Relaxed point defects in AlZr3N2 (P63/mmc)

Each is one defect in a periodic cell, named by the atoms that it adds and removes. Nearby atoms may have rearranged, and its site needn't be the most stable one. Unless it was free, the lattice is the bulk crystal's, which may come from another functional.

One N vacancy (Al18N35Zr54), relaxed in r2SCAN:
107
Lattice="-9.6799 0 0 4.8399 -8.383 0 0 0 19.8191" pbc="T T T"
Zr -3.226 -5.588 0.005
Zr 0 -5.589 0.006
Zr 3.226 -5.588 0.005
Zr -4.84 -2.795 0.005
Zr -1.614 -2.794 0.006
Zr 1.614 -2.794 0.006
Zr -6.454 0 0.005
Zr -3.226 0 0.005
Zr 0 0 0.005
N -3.226 -7.452 1.313
N 0 -7.45 1.313
N 3.226 -7.452 1.313
N -4.84 -4.657 1.313
N -1.614 -4.658 1.315
N 1.614 -4.658 1.315
N -6.454 -1.864 1.313
N -3.225 -1.864 1.313
N 0 -1.862 1.315
Zr -4.84 -6.52 2.643
Zr 0 -3.726 2.645
Zr -4.84 -0.931 2.64
Zr -1.614 -6.52 2.652
Zr 1.614 -6.52 2.652
Zr -6.453 -3.726 2.652
Zr -3.227 -3.726 2.652
Zr -8.067 -0.931 2.652
Zr -1.613 -0.931 2.652
Al -4.84 -8.369 4.961
Al -6.441 -5.596 4.961
Al -3.239 -5.596 4.961
Al 0 -5.576 4.958
Al -4.84 -2.778 4.956
Al -1.602 -2.801 4.958
Al 1.602 -2.801 4.958
Al -6.439 -0.008 4.956
Al -3.241 -0.008 4.956
Zr -4.84 -6.52 7.306
Zr -1.617 -6.52 7.269
Zr 1.617 -6.52 7.269
Zr -6.451 -3.729 7.269
Zr -3.229 -3.729 7.269
Zr 0 -3.726 7.284
Zr -8.068 -0.928 7.269
Zr -4.84 -0.931 7.293
Zr -1.612 -0.928 7.269
N -3.214 -7.459 8.593
N 0 -7.457 8.594
N 3.214 -7.459 8.593
N -1.619 -4.66 8.588
N 1.619 -4.66 8.588
N -4.84 -4.642 8.593
N -6.448 -1.86 8.594
N -3.232 -1.86 8.594
N 0 -1.856 8.588
Zr -1.622 -8.378 9.92
Zr 1.622 -8.378 9.92
Zr -3.179 -5.561 9.853
Zr 0 -5.601 9.929
Zr 3.179 -5.561 9.853
Zr -8.056 -2.788 9.929
Zr -4.84 -2.804 9.92
Zr -1.624 -2.788 9.929
Zr 0 -0.055 9.853
N -1.608 -6.526 11.225
N 1.608 -6.526 11.225
N -6.451 -3.718 11.225
N -3.229 -3.718 11.225
N 0 -3.726 11.237
N -8.058 -0.933 11.225
N -4.84 -0.931 11.225
N -1.621 -0.933 11.225
Zr -1.634 -4.669 12.532
Zr 1.634 -4.669 12.532
Zr 0 -1.839 12.532
Zr -3.191 -7.472 12.562
Zr 0 -7.462 12.564
Zr 3.191 -7.472 12.562
Zr -4.84 -4.616 12.562
Zr -6.444 -1.857 12.564
Zr -3.236 -1.857 12.564
Al -4.84 -8.377 14.872
Al -1.626 -8.376 14.872
Al 1.626 -8.376 14.872
Al -6.448 -5.592 14.872
Al -3.232 -5.592 14.872
Al 0 -5.581 14.863
Al -4.84 -2.809 14.872
Al -1.606 -2.798 14.863
Al 1.606 -2.798 14.863
Zr -3.226 -7.452 17.18
Zr 3.226 -7.452 17.18
Zr 0 -7.447 17.177
Zr -4.84 -4.657 17.18
Zr -1.611 -4.656 17.183
Zr 1.611 -4.656 17.183
Zr -6.457 -1.865 17.177
Zr -3.223 -1.865 17.177
Zr 0 -1.866 17.183
N -4.84 -6.52 18.516
N -1.614 -6.521 18.516
N 1.614 -6.521 18.516
N -6.452 -3.726 18.516
N -3.227 -3.726 18.516
N 0 -3.726 18.517
N -8.066 -0.931 18.516
N -4.84 -0.931 18.51
N -1.614 -0.931 18.516
